Relaxed point defects in ZrAl4C4 (P-3m1)

Each is one defect in a periodic cell, named by the atoms that it adds and removes. Nearby atoms may have rearranged, and its site needn't be the most stable one. Unless it was free, the lattice is the bulk crystal's, which may come from another functional.

One interstitial H atom (Al32C32HZr8), relaxed in r2SCAN with the lattice free:
73
Lattice="3.3274 -5.7858 0.0055 -10.0017 5.7745 -0.011 19.9853 -11.5386 -22.0092" pbc="T T T"
Zr 19.991 -15.406 -20.683
Zr 18.324 -12.512 -20.693
Zr 13.325 -9.626 -20.697
Zr 11.662 -6.735 -20.694
C 16.655 -13.475 -19.254
C 9.992 -7.701 -19.254
C 8.322 -4.811 -19.265
C 14.986 -10.585 -19.233
Al 18.316 -14.428 -18.406
Al 16.657 -11.549 -18.394
Al 11.671 -8.671 -18.411
Al 9.978 -5.773 -18.417
C 8.325 -8.654 -16.455
C 11.68 -8.676 -16.461
C 9.983 -5.782 -16.455
C 6.633 -5.762 -16.432
Al 14.964 -10.572 -16.28
Al 10.024 -7.72 -16.251
Al 16.647 -13.471 -16.167
Al 8.314 -4.805 -16.178
Al 8.378 -8.577 -14.386
Al 9.943 -5.866 -14.386
Al 11.674 -8.672 -14.326
Al 6.638 -5.765 -14.335
C 6.662 -7.696 -13.953
C 8.323 -4.821 -13.953
C 10.03 -7.724 -13.936
C 4.911 -4.768 -13.886
H 13.972 -10 -13.645
Al 6.685 -7.717 -12.02
Al 10.021 -7.718 -12.014
Al 8.352 -4.83 -12.02
Al 5.053 -4.85 -11.911
C 6.691 -5.796 -11.03
C 1.686 -2.906 -11.04
C 5.025 -2.902 -11.033
C 0.024 -0.014 -11.039
Al 10.035 -9.629 -9.994
Al 8.357 -6.758 -10.008
Al 3.338 -3.86 -10.011
Al 1.681 -1.001 -10.005
C 10.017 -9.646 -8.095
C 8.351 -6.754 -8.104
C 3.35 -3.867 -8.107
C 1.687 -0.977 -8.106
Al 0.017 -0.009 -7.75
Al 6.682 -5.79 -7.742
Al 1.683 -2.904 -7.735
Al 5.017 -2.897 -7.745
Al 3.351 -3.867 -5.91
Al -1.652 -0.979 -5.919
Al 1.686 -0.973 -5.914
Al -3.316 1.914 -5.919
C 6.68 -5.789 -5.607
C 1.68 -2.903 -5.611
C 5.017 -2.896 -5.61
C 0.015 -0.01 -5.615
Al 1.679 -2.902 -3.674
Al -3.322 -0.015 -3.681
Al 0.015 -0.009 -3.678
Al -4.986 2.878 -3.683
C 3.345 -3.864 -2.778
C -1.656 -0.976 -2.783
C 1.681 -0.971 -2.781
C -3.32 1.917 -2.786
Zr 0.009 -1.938 -1.383
Zr -4.992 0.95 -1.387
Zr -1.656 0.956 -1.387
Zr -6.656 3.843 -1.392
C 3.339 -5.792 -0.01
C 1.675 -2.899 -0.011
C -3.327 -0.012 -0.018
C -4.99 2.879 -0.021

One interstitial B atom (Al56BC56Zr14), relaxed in r2SCAN with the lattice free:
127
Lattice="6.6696 5.776 0 -5.0022 -14.44 0 -13.3391 -11.552 -22.0776" pbc="T T T"
Zr -13.336 -21.177 -20.73
Zr -15.005 -18.292 -20.73
Zr -11.669 -18.291 -20.737
Zr -13.336 -15.403 -20.725
Zr -10 -15.404 -20.73
Zr -11.668 -12.515 -20.737
Zr -10.002 -9.626 -20.737
C -15.004 -22.142 -19.325
C -13.335 -19.254 -19.325
C -11.668 -16.365 -19.324
C -10.001 -13.477 -19.325
C -11.669 -10.589 -19.326
C -8.334 -10.59 -19.324
C -6.667 -7.701 -19.324
Al -13.335 -17.33 -18.44
Al -10.002 -17.329 -18.44
Al -11.668 -14.438 -18.44
Al -8.334 -14.44 -18.441
Al -10.002 -11.551 -18.44
Al -8.336 -8.665 -18.44
Al -6.665 -5.776 -18.44
C -10.002 -17.326 -16.499
C -11.67 -14.438 -16.499
C -8.334 -14.44 -16.502
C -9.999 -11.552 -16.499
C -6.664 -11.552 -16.499
C -8.335 -8.666 -16.499
C -6.668 -5.778 -16.499
Al -13.336 -19.253 -16.21
Al -11.669 -16.362 -16.209
Al -8.333 -16.366 -16.21
Al -10.002 -13.478 -16.21
Al -8.33 -10.591 -16.209
Al -6.669 -7.704 -16.209
Al -4.999 -4.813 -16.206
Al -10.002 -17.321 -14.374
Al -8.334 -14.44 -14.381
Al -9.995 -11.555 -14.374
Al -6.663 -11.553 -14.37
Al -8.336 -8.667 -14.37
Al -5 -8.661 -14.37
Al -6.672 -5.781 -14.374
C -8.333 -16.363 -13.998
C -10 -13.48 -13.998
C -6.669 -13.478 -13.998
C -8.329 -10.591 -13.994
C -5 -10.585 -13.994
C -6.67 -7.705 -13.994
C -4.999 -4.813 -14.026
Al -8.356 -16.34 -12.1
Al -6.677 -13.509 -12.1
Al -8.316 -10.606 -12.096
Al -4.994 -10.566 -12.096
Al -6.69 -7.709 -12.096
Al -3.299 -7.695 -12.1
Al -4.999 -4.813 -12.145
C -10.006 -17.31 -11.094
C -6.68 -5.789 -11.094
C -3.314 -5.782 -11.094
C -8.334 -14.44 -11.043
C -6.646 -11.555 -11.036
C -5.007 -8.645 -11.036
C -1.677 -2.904 -11.036
Al -4.982 -12.529 -10.193
Al -4.995 -6.717 -10.193
Al -3.353 -3.858 -10.193
Al -6.682 -15.43 -10.059
Al -8.303 -12.515 -10.059
Al -3.347 -9.6 -10.059
Al -6.667 -9.627 -10.047
B -4.999 -4.814 -8.319
C -4.745 -12.675 -8.238
C -4.987 -6.439 -8.238
C -3.598 -3.991 -8.238
C -6.734 -15.506 -8.119
C -6.667 -9.627 -8.107
C -3.387 -9.517 -8.119
C -1.541 -6.746 -8.119
Al -6.52 -11.597 -7.715
Al -1.664 -8.664 -7.727
Al -5.034 -8.515 -7.715
Al -1.776 -2.993 -7.715
Al -5.139 -14.539 -7.612
Al -3.347 -11.382 -7.612
Al -3.177 -5.848 -7.612
Al 0.003 -3.851 -5.933
Al -6.722 -15.461 -5.817
Al -3.355 -9.55 -5.817
Al -1.586 -6.757 -5.817
C -5.038 -14.465 -5.584
C -3.334 -11.506 -5.584
C -1.664 -8.664 -5.586
C -5.032 -8.618 -5.62
C -3.291 -5.798 -5.584
C 0.06 -5.771 -5.62
C -1.688 -2.94 -5.62
Al -4.971 -12.532 -5.511
Al -3.36 -3.866 -5.511
Al 1.671 -0.93 -5.511
Al -5.057 -14.472 -3.599
Al -3.331 -11.486 -3.599
Al -1.664 -8.664 -3.627
Al -3.275 -5.81 -3.599
Al -0.012 -5.741 -3.63
Al -1.627 -2.892 -3.63
Al 1.648 -2.919 -3.63
C -5 -12.512 -2.9
C 1.668 -0.966 -2.9
C 3.341 1.925 -2.9
C -3.34 -9.608 -2.804
C -0.01 -9.643 -2.804
C -1.644 -6.742 -2.804
C 0.003 -3.851 -2.799
Zr 1.67 0.962 -1.357
Zr -1.658 -10.582 -1.341
Zr -0.007 -7.699 -1.341
Zr -1.658 -4.814 -1.332
Zr 1.667 -4.808 -1.332
Zr 0 -1.931 -1.332
Zr 3.341 -1.935 -1.341
C -3.334 -11.559 -0.034
C -1.664 -8.664 -0.026
C 0.003 -5.777 -0.024
C 1.671 -2.888 -0.024
C 0.01 0.002 -0.034
C 3.333 0.005 -0.034
C 5.005 2.888 -0.024

One interstitial S atom (Al56C56SZr14), relaxed in r2SCAN with the lattice free:
127
Lattice="8.3723 -2.9207 0.0036 -15.0701 -2.9206 0.0087 16.7494 -5.8006 -22.0545" pbc="T T T"
Zr 6.704 -9.686 -20.713
Zr 10.053 -9.687 -20.711
Zr 13.403 -9.686 -20.712
Zr 16.751 -9.686 -20.714
Zr 11.727 -6.765 -20.717
Zr 15.077 -6.765 -20.716
Zr 18.424 -6.765 -20.717
C 8.379 -10.655 -19.309
C 3.355 -7.735 -19.313
C 6.705 -7.733 -19.316
C 10.053 -7.733 -19.315
C 13.404 -7.736 -19.317
C 16.75 -7.733 -19.315
C 20.098 -7.736 -19.319
Al 1.68 -8.703 -18.408
Al 5.031 -8.707 -18.428
Al 8.378 -8.705 -18.427
Al 11.729 -8.706 -18.429
Al 15.082 -8.703 -18.423
Al 10.047 -5.781 -18.428
Al 13.402 -5.785 -18.435
C 1.68 -8.699 -16.463
C 5.039 -8.713 -16.495
C 8.379 -8.694 -16.493
C 11.732 -8.699 -16.495
C 6.709 -5.782 -16.483
C 10.045 -5.779 -16.486
C 13.397 -5.79 -16.502
Al -0.002 -7.719 -16.165
Al 3.365 -7.725 -16.168
Al 6.704 -7.72 -16.193
Al 10.056 -7.721 -16.195
Al 13.41 -7.726 -16.197
Al 16.748 -7.714 -16.161
Al 11.725 -4.81 -16.205
Al 5.053 -8.723 -14.374
Al 8.379 -8.676 -14.373
Al 3.364 -5.762 -14.385
Al 10.055 -5.782 -14.354
Al 13.384 -5.794 -14.379
Al 1.681 -8.682 -14.28
Al 6.696 -5.784 -14.339
C -0.033 -7.698 -14.043
C 3.4 -7.705 -14.048
C 6.702 -7.724 -13.969
C 10.059 -7.726 -14
C 5.034 -4.798 -13.985
C 8.377 -4.806 -13.953
C 11.725 -4.809 -13.992
Al -0.308 -7.513 -12.162
Al 3.679 -7.54 -12.168
Al 1.741 -4.791 -12.085
Al 5.055 -4.777 -12.051
Al 11.685 -4.843 -12.061
Al 6.676 -7.731 -12.026
Al 8.383 -5.087 -12.04
S 1.685 -8.056 -11.331
C 10.134 -5.959 -11.048
C -3.384 -5.857 -11.038
C 6.589 -5.932 -11.033
C 13.426 -5.755 -11.05
C -0.074 -5.692 -11.039
C 3.45 -5.712 -11.047
C 8.371 -3.747 -10.657
Al 3.408 -3.863 -10.061
Al -1.682 -6.778 -10.006
Al 5.014 -6.831 -10
Al 8.306 -6.817 -10.022
Al 6.616 -4.081 -9.959
Al 10.131 -4.099 -9.97
Al 1.677 -6.351 -9.934
C -1.676 -6.821 -8.084
C 1.676 -6.809 -8.087
C 5.02 -6.837 -8.076
C -0.004 -3.904 -8.098
C 3.354 -3.91 -8.117
C 6.655 -3.927 -8.042
C 10.085 -3.935 -8.048
Al 8.373 -2.952 -7.855
Al 6.689 -5.864 -7.701
Al -3.344 -5.847 -7.716
Al -0.018 -5.841 -7.705
Al 3.372 -5.84 -7.709
Al 1.68 -2.951 -7.722
Al 5.01 -2.916 -7.732
Al -1.681 -6.824 -5.88
Al -6.696 -3.917 -5.92
Al -3.351 -3.911 -5.883
Al 0 -3.903 -5.882
Al 3.354 -3.902 -5.888
Al 6.696 -3.898 -5.928
Al 10.044 -3.907 -5.93
C -3.35 -5.845 -5.577
C 0.001 -5.847 -5.592
C 3.348 -5.844 -5.591
C -1.675 -2.927 -5.587
C 1.676 -2.932 -5.591
C 5.019 -2.918 -5.589
C 8.373 -2.926 -5.613
Al 0.003 -5.846 -3.652
Al -5.027 -2.924 -3.655
Al -1.675 -2.919 -3.653
Al 1.677 -2.92 -3.655
Al 5.026 -2.923 -3.655
Al 8.373 -2.925 -3.671
Al -3.353 -5.846 -3.646
C -10.045 -3.893 -2.76
C -6.698 -3.894 -2.763
C -3.35 -3.893 -2.762
C 0.001 -3.894 -2.765
C 3.349 -3.894 -2.764
C 6.699 -3.893 -2.763
C 1.674 -0.973 -2.766
Zr -8.37 -4.863 -1.363
Zr -5.024 -4.863 -1.363
Zr -1.674 -4.863 -1.364
Zr -6.697 -1.941 -1.367
Zr -3.349 -1.942 -1.367
Zr 0.001 -1.941 -1.369
Zr 3.35 -1.942 -1.368
C -6.697 -5.834 -0.006
C -11.72 -2.914 -0.01
C -8.371 -2.913 -0.011
C -5.022 -2.914 -0.012
C -1.674 -2.914 -0.013
C 1.675 -2.914 -0.013
C 5.024 -2.913 -0.014

One interstitial O atom (Al56C56OZr14), relaxed in r2SCAN with the lattice free:
127
Lattice="1.6537 -8.6855 -0.0015 -10.0351 11.5589 -0.0032 -3.322 17.3643 -22.0072" pbc="T T T"
Zr -3.325 13.505 -20.668
Zr -8.351 16.387 -20.669
Zr -4.995 16.397 -20.668
Zr -10.021 19.279 -20.67
Zr -6.665 19.289 -20.668
Zr -11.691 22.171 -20.67
Zr -8.335 22.181 -20.667
C -3.338 9.642 -19.267
C -5.009 12.533 -19.269
C -6.678 15.425 -19.268
C -3.322 15.434 -19.267
C -8.349 18.317 -19.27
C -10.018 21.21 -19.268
C -11.687 24.101 -19.268
Al -3.335 11.573 -18.375
Al -8.36 14.454 -18.372
Al -5.003 14.463 -18.377
Al -10.03 17.345 -18.377
Al -6.676 17.356 -18.378
Al -11.699 20.237 -18.378
Al -8.346 20.248 -18.375
C -1.666 8.677 -16.437
C -6.694 11.563 -16.439
C -3.336 11.574 -16.437
C -8.358 14.455 -16.431
C -5 14.462 -16.442
C -10.028 17.345 -16.441
C -6.677 17.359 -16.444
Al -1.671 6.742 -16.129
Al -3.346 9.638 -16.136
Al -5.021 12.529 -16.131
Al -10.04 15.412 -16.125
Al -6.678 15.422 -16.126
Al -8.358 18.316 -16.133
Al -10.027 21.206 -16.121
Al -5.025 8.675 -14.319
Al -1.677 8.674 -14.302
Al -6.692 11.561 -14.292
Al -3.345 11.57 -14.307
Al -8.353 14.457 -14.281
Al -4.995 14.46 -14.304
Al -10.027 17.348 -14.296
C -3.351 9.639 -13.957
C -6.667 15.431 -13.967
C -1.671 6.742 -13.937
C -6.7 9.627 -13.946
C -8.377 12.516 -13.942
C -5.021 12.53 -13.94
C -10.045 15.412 -13.945
Al -4.926 6.794 -12.055
Al -1.678 6.712 -12.008
Al -6.697 9.607 -12.026
Al -3.428 9.625 -12.048
Al -8.463 12.368 -12.042
Al -5.051 12.537 -12.016
Al -10.208 15.418 -12.046
O -9.153 14.002 -11.332
C -1.784 2.893 -11.018
C -3.267 5.764 -11.012
C -1.718 8.591 -11.014
C -4.979 8.744 -11.016
C -6.759 11.568 -11.026
C -10.004 17.304 -11.024
C -7.903 14.712 -10.834
Al -1.661 4.828 -10.004
Al -3.322 7.677 -10.019
Al -6.609 7.784 -9.994
Al -8.375 10.574 -10.01
Al -5.045 10.626 -10.028
Al -10.305 13.33 -10.021
Al -6.576 13.517 -9.985
C -4.978 4.805 -8.063
C -1.644 4.831 -8.086
C -6.669 7.743 -8.068
C -3.321 7.719 -8.095
C -8.349 10.601 -8.093
C -4.991 10.618 -8.101
C -10.019 13.495 -8.146
Al -6.672 5.787 -7.841
Al -1.668 2.904 -7.739
Al -3.319 5.788 -7.723
Al -8.355 8.671 -7.738
Al -4.99 8.689 -7.734
Al -10.024 11.554 -7.74
Al -6.672 11.564 -7.739
Al -1.666 -0.963 -5.905
Al -3.337 1.93 -5.909
Al -5.007 4.821 -5.935
Al -1.645 4.83 -5.904
Al -6.671 7.711 -5.937
Al -8.344 10.601 -5.908
Al -10.002 13.505 -5.925
C -5.018 2.884 -5.597
C -1.655 2.892 -5.607
C -6.684 5.78 -5.615
C -3.327 5.789 -5.594
C -8.354 8.669 -5.596
C -4.995 8.683 -5.596
C -10.024 11.569 -5.611
Al -3.346 -0.004 -3.664
Al -5.015 2.889 -3.664
Al -1.655 2.894 -3.666
Al -6.682 5.781 -3.675
Al -3.33 5.787 -3.661
Al -8.35 8.67 -3.664
Al -10.023 11.567 -3.669
C 0 -3.861 -2.771
C -1.67 -0.966 -2.771
C -3.34 1.926 -2.771
C -8.365 4.809 -2.775
C -5.011 4.818 -2.769
C -6.679 7.709 -2.769
C -8.351 10.603 -2.772
Zr -3.354 -1.938 -1.373
Zr 0.003 -1.928 -1.372
Zr -5.023 0.955 -1.372
Zr -1.668 0.963 -1.371
Zr -6.693 3.847 -1.374
Zr -3.337 3.855 -1.371
Zr -8.362 6.738 -1.374
C -0.008 -5.791 -0.016
C -1.678 -2.899 -0.016
C -3.348 -0.006 -0.016
C -8.374 2.876 -0.019
C -5.018 2.885 -0.016
C -6.688 5.777 -0.016
C -8.358 8.669 -0.017

One interstitial Cl atom (Al56C56ClZr14), relaxed in r2SCAN with the lattice free:
127
Lattice="8.3718 -2.9176 0.0024 -15.0693 -2.9177 0.007 16.7478 -5.8049 -22.0667" pbc="T T T"
Zr 6.703 -9.698 -20.705
Zr 10.052 -9.697 -20.706
Zr 13.398 -9.698 -20.706
Zr 16.748 -9.698 -20.709
Zr 11.725 -6.782 -20.711
Zr 15.074 -6.781 -20.713
Zr 18.423 -6.781 -20.713
C 8.378 -10.669 -19.305
C 6.701 -7.75 -19.309
C 13.399 -7.751 -19.31
C 3.354 -7.749 -19.304
C 10.053 -7.75 -19.311
C 16.749 -7.75 -19.31
C 20.097 -7.749 -19.309
Al 1.682 -8.72 -18.419
Al 5.027 -8.718 -18.418
Al 8.381 -8.718 -18.423
Al 11.725 -8.718 -18.405
Al 15.072 -8.719 -18.422
Al 10.05 -5.806 -18.425
Al 13.4 -5.806 -18.427
C 1.68 -8.722 -16.477
C 5.029 -8.718 -16.476
C 8.38 -8.72 -16.491
C 11.726 -8.721 -16.461
C 6.708 -5.806 -16.488
C 10.051 -5.796 -16.487
C 13.398 -5.801 -16.491
Al 0.003 -7.736 -16.199
Al 3.352 -7.734 -16.174
Al 6.712 -7.742 -16.199
Al 10.055 -7.739 -16.156
Al 13.402 -7.747 -16.158
Al 16.747 -7.746 -16.204
Al 11.724 -4.827 -16.209
Al 5.052 -8.723 -14.378
Al 8.377 -8.718 -14.365
Al 6.716 -5.806 -14.357
Al 10.047 -5.781 -14.361
Al 13.405 -5.788 -14.382
Al 16.722 -5.808 -14.382
Al 3.354 -5.785 -14.258
C 3.353 -7.758 -13.969
C 0.005 -7.733 -13.999
C 6.709 -7.745 -13.99
C 10.023 -7.719 -14.022
C 5.063 -4.807 -14.03
C 8.376 -4.818 -13.952
C 11.726 -4.822 -13.974
Al 3.35 -8.328 -12.174
Al 6.717 -7.796 -12.083
Al 0.006 -7.748 -12.09
Al 11.798 -4.856 -12.056
Al 1.604 -4.662 -12.114
Al 5.103 -4.676 -12.123
Al 8.315 -4.888 -12.021
C 3.357 -5.032 -11.348
C -3.277 -5.945 -11.032
C 6.673 -5.905 -11.022
C 0.048 -5.813 -11.03
C 9.981 -5.711 -11.025
C 13.495 -5.739 -11.047
C 8.287 -3.015 -11.026
Cl 3.344 -6.607 -10.714
Al -1.664 -6.856 -10.037
Al 8.441 -6.818 -9.999
Al 6.664 -3.965 -10.018
Al 9.984 -3.96 -9.968
Al 3.343 -3.661 -9.988
Al 1.254 -7.066 -9.869
Al 5.438 -7.09 -9.872
C -1.67 -6.823 -8.103
C 0 -3.906 -8.082
C 3.35 -3.899 -8.088
C 6.695 -3.909 -8.093
C 10.041 -3.912 -8.062
C 1.646 -6.838 -8.035
C 5.049 -6.843 -8.039
Al -3.353 -5.877 -7.676
Al 3.35 -5.854 -7.739
Al -0.02 -5.829 -7.673
Al 6.716 -5.833 -7.677
Al 8.369 -2.953 -7.675
Al 1.669 -2.934 -7.693
Al 5.032 -2.927 -7.714
Al -6.705 -3.908 -5.878
Al -3.342 -3.913 -5.881
Al 3.352 -3.91 -5.886
Al 6.691 -3.905 -5.854
Al 10.044 -3.912 -5.855
Al -1.673 -6.828 -5.846
Al 0.002 -3.903 -5.849
C -3.348 -5.855 -5.57
C 3.35 -5.851 -5.597
C -0.006 -5.842 -5.568
C -1.671 -2.925 -5.572
C 1.678 -2.934 -5.578
C 5.022 -2.929 -5.583
C 8.369 -2.933 -5.574
Al -5.023 -2.93 -3.651
Al -3.348 -5.847 -3.63
Al 0 -5.847 -3.629
Al -1.675 -2.929 -3.634
Al 1.679 -2.932 -3.637
Al 5.019 -2.93 -3.639
Al 8.37 -2.928 -3.636
C -10.047 -3.9 -2.751
C -6.697 -3.899 -2.754
C -3.35 -3.899 -2.755
C 0.001 -3.899 -2.753
C 3.349 -3.901 -2.756
C 6.696 -3.899 -2.755
C 1.675 -0.982 -2.759
Zr -6.696 -1.951 -1.351
Zr -3.35 -1.951 -1.352
Zr 0.001 -1.951 -1.351
Zr -8.372 -4.869 -1.344
Zr -5.023 -4.868 -1.346
Zr -1.674 -4.869 -1.345
Zr 3.349 -1.95 -1.35
C -11.721 -2.922 0.004
C -8.372 -2.922 0.004
C -5.023 -2.923 0.003
C -1.674 -2.922 0.002
C 1.675 -2.922 0.002
C 5.024 -2.922 0.001
C 0.001 -0.004 -0.002

One interstitial N atom (Al56C56NZr14, net moment 1.1 μB), relaxed in r2SCAN with the lattice free:
127
Lattice="1.6494 -8.6873 -0.0026 -10.0383 11.5557 -0.0061 -3.3256 17.3629 -21.9833" pbc="T T T"
Zr -3.334 13.507 -20.636
Zr -8.363 16.387 -20.64
Zr -5.003 16.399 -20.636
Zr -10.033 19.28 -20.64
Zr -6.673 19.291 -20.637
Zr -11.702 22.17 -20.64
Zr -8.343 22.183 -20.637
C -3.35 9.641 -19.238
C -5.02 12.533 -19.239
C -6.69 15.425 -19.238
C -3.331 15.438 -19.235
C -8.36 18.319 -19.239
C -10.03 21.209 -19.239
C -11.698 24.101 -19.24
Al -10.048 17.346 -18.351
Al -1.677 8.68 -18.335
Al -3.345 11.571 -18.345
Al -8.377 14.449 -18.348
Al -5.014 14.463 -18.347
Al -6.685 17.357 -18.348
Al -8.357 20.251 -18.344
C -1.676 8.68 -16.393
C -6.707 11.564 -16.408
C -3.342 11.574 -16.41
C -8.378 14.448 -16.41
C -5.019 14.461 -16.412
C -10.047 17.347 -16.416
C -6.689 17.357 -16.414
Al -1.695 6.747 -16.085
Al -3.358 9.636 -16.087
Al -5.025 12.525 -16.1
Al -10.058 15.413 -16.107
Al -6.7 15.42 -16.109
Al -8.373 18.316 -16.105
Al -10.044 21.199 -16.09
Al -5.05 8.667 -14.292
Al -6.699 11.557 -14.272
Al -3.34 11.581 -14.268
Al -8.379 14.455 -14.282
Al -5.03 14.455 -14.279
Al -10.043 17.346 -14.273
Al -1.685 8.676 -14.197
C -1.699 6.72 -13.93
C -6.724 9.627 -13.926
C -3.384 9.648 -13.937
C -8.383 12.519 -13.883
C -5.025 12.525 -13.914
C -10.053 15.413 -13.925
C -6.702 15.423 -13.932
Al -1.777 6.607 -12.005
Al -5.087 6.76 -12.021
Al -6.725 9.63 -12.006
Al -3.508 9.642 -12.016
Al -4.985 12.508 -11.987
Al -8.146 12.654 -11.985
Al -10.03 15.426 -12.008
C -2.136 8.421 -11.235
C -1.613 2.877 -10.992
C -3.406 5.69 -11.005
C -5.125 8.688 -11.008
C -6.569 11.56 -10.999
C -8.294 14.561 -11.004
C -10.069 17.385 -10.997
N -9.373 11.937 -10.731
Al -1.661 4.823 -9.989
Al -3.52 7.612 -10.034
Al -6.709 7.743 -10.015
Al -8.199 10.635 -9.979
Al -4.973 10.62 -9.994
Al -6.605 13.499 -9.981
Al -9.905 13.619 -9.989
C -5.001 4.825 -8.071
C -1.646 4.835 -8.073
C -6.677 7.722 -8.087
C -3.321 7.727 -8.121
C -8.329 10.605 -8.069
C -4.978 10.622 -8.075
C -10.004 13.516 -8.076
Al -10.023 11.569 -7.772
Al -1.654 2.901 -7.731
Al -6.675 5.791 -7.724
Al -3.322 5.792 -7.723
Al -8.36 8.672 -7.737
Al -5.002 8.691 -7.734
Al -6.656 11.58 -7.711
Al -1.662 -0.954 -5.899
Al -3.328 1.934 -5.9
Al -5.002 4.827 -5.895
Al -1.642 4.834 -5.898
Al -6.677 7.722 -5.905
Al -8.343 10.609 -5.914
Al -10.009 13.504 -5.917
C -5.014 2.89 -5.588
C -1.655 2.901 -5.586
C -6.684 5.786 -5.591
C -3.324 5.798 -5.593
C -8.359 8.674 -5.591
C -4.996 8.684 -5.595
C -10.027 11.567 -5.607
Al -3.347 -0.002 -3.657
Al -5.016 2.89 -3.655
Al -1.655 2.902 -3.652
Al -6.687 5.785 -3.656
Al -3.325 5.797 -3.654
Al -8.357 8.676 -3.657
Al -10.024 11.568 -3.665
C -0.004 -3.853 -2.761
C -1.672 -0.961 -2.765
C -3.342 1.929 -2.762
C -8.371 4.809 -2.767
C -5.011 4.822 -2.764
C -6.682 7.714 -2.763
C -8.352 10.606 -2.764
Zr -3.359 -1.935 -1.365
Zr 0.001 -1.923 -1.362
Zr -5.029 0.956 -1.365
Zr -1.669 0.968 -1.363
Zr -6.699 3.848 -1.366
Zr -3.339 3.86 -1.362
Zr -8.368 6.741 -1.366
C -0.014 -5.788 -0.008
C -1.684 -2.895 -0.009
C -3.353 -0.004 -0.009
C -8.383 2.876 -0.014
C -5.023 2.888 -0.01
C -6.692 5.78 -0.01
C -8.363 8.672 -0.01

One interstitial F atom (Al56C56FZr14), relaxed in r2SCAN with the lattice free:
127
Lattice="6.6882 5.7921 0 -5.0161 -14.4803 0 -13.3763 -11.5842 -22.0443" pbc="T T T"
Zr -13.373 -21.238 -20.698
Zr -15.045 -18.342 -20.698
Zr -11.701 -18.342 -20.697
Zr -13.373 -15.446 -20.698
Zr -10.03 -15.446 -20.698
Zr -11.702 -12.549 -20.698
Zr -10.029 -9.653 -20.698
C -15.046 -22.205 -19.299
C -13.374 -19.307 -19.297
C -11.701 -16.411 -19.297
C -10.029 -13.515 -19.304
C -11.701 -10.619 -19.297
C -8.355 -10.618 -19.299
C -6.687 -7.721 -19.299
Al -13.371 -17.377 -18.398
Al -10.031 -17.378 -18.398
Al -11.703 -14.476 -18.406
Al -8.36 -14.484 -18.406
Al -10.025 -11.585 -18.406
Al -8.357 -8.688 -18.4
Al -6.685 -5.79 -18.398
C -11.704 -20.27 -16.46
C -10.03 -17.38 -16.46
C -11.705 -14.465 -16.472
C -8.369 -14.491 -16.472
C -10.014 -11.589 -16.472
C -6.682 -11.583 -16.46
C -8.357 -8.688 -16.458
Al -13.39 -19.314 -16.127
Al -11.699 -16.394 -16.127
Al -8.355 -16.416 -16.139
Al -10.029 -13.515 -16.147
Al -8.354 -10.615 -16.139
Al -6.69 -7.722 -16.139
Al -4.999 -4.838 -16.127
Al -10.027 -17.379 -14.321
Al -8.377 -14.496 -14.303
Al -10.006 -11.594 -14.303
Al -6.683 -11.581 -14.321
Al -8.357 -8.688 -14.283
Al -5.017 -8.664 -14.303
Al -6.689 -5.792 -14.321
C -6.723 -13.533 -13.989
C -5.01 -10.577 -13.989
C -4.978 -4.851 -13.989
C -8.36 -16.419 -13.942
C -10.029 -13.515 -13.948
C -8.349 -10.617 -13.942
C -6.691 -7.717 -13.942
F -5.013 -12.55 -12.354
Al -8.359 -16.407 -11.998
Al -6.654 -13.489 -12.03
Al -5.006 -10.66 -12.03
Al -8.36 -10.623 -11.998
Al -6.68 -7.723 -11.998
Al -3.341 -7.723 -12.008
Al -5.052 -4.813 -12.03
C -8.351 -14.464 -11.025
C -5.002 -8.702 -11.025
C -3.358 -5.795 -11.025
C -1.669 -2.896 -11.027
C -9.946 -17.329 -10.923
C -6.768 -11.536 -10.923
C 0.002 -0.096 -10.923
Al -6.675 -15.453 -10.029
Al -8.365 -12.534 -10.027
Al -5.013 -12.55 -10.005
Al -6.697 -9.659 -10.029
Al -3.324 -9.654 -10.027
Al -5.022 -6.772 -10.027
Al -3.34 -3.849 -10.029
C -6.693 -15.448 -8.094
C -5.013 -12.55 -8.088
C -6.683 -9.646 -8.094
C -3.342 -9.649 -8.092
C -5.008 -6.759 -8.092
C -1.673 -6.761 -8.092
C -3.335 -3.867 -8.094
Al -6.691 -11.58 -7.769
Al -3.334 -11.582 -7.769
Al -5.011 -8.687 -7.759
Al -1.671 -8.688 -7.759
Al -3.341 -5.795 -7.759
Al -1.669 -2.896 -7.756
Al 0.002 -0.007 -7.769
Al -6.687 -15.446 -5.929
Al -5.013 -12.55 -5.935
Al -3.341 -9.653 -5.929
Al -1.67 -6.758 -5.929
Al -3.34 -3.863 -5.929
Al 0.004 -3.86 -5.929
Al 1.676 -0.966 -5.929
C -3.34 -11.585 -5.603
C -5.013 -8.688 -5.598
C -1.669 -8.688 -5.598
C -3.341 -5.793 -5.598
C 0.003 -5.791 -5.603
C -1.669 -2.896 -5.599
C 0.002 -0.001 -5.603
Al -3.341 -11.585 -3.666
Al -1.669 -8.688 -3.663
Al -3.341 -5.792 -3.663
Al 0.003 -5.792 -3.666
Al -1.669 -2.896 -3.664
Al 1.675 -2.896 -3.663
Al 0.003 0 -3.666
C -5.013 -12.55 -2.767
C -3.341 -9.654 -2.765
C 0.003 -9.654 -2.765
C -1.669 -6.758 -2.765
C 0.003 -3.862 -2.765
C 1.675 -0.965 -2.765
C 3.347 1.931 -2.765
Zr -1.669 -10.619 -1.368
Zr 0.003 -7.723 -1.368
Zr -1.669 -4.827 -1.368
Zr 1.675 -4.827 -1.368
Zr 0.003 -1.931 -1.368
Zr 3.347 -1.931 -1.368
Zr 1.675 0.965 -1.368
C -3.341 -11.585 -0.01
C -1.669 -8.689 -0.01
C 0.004 -5.792 -0.01
C 1.675 -2.896 -0.01
C 0.003 0 -0.01
C 3.347 0 -0.01
C 5.019 2.896 -0.01
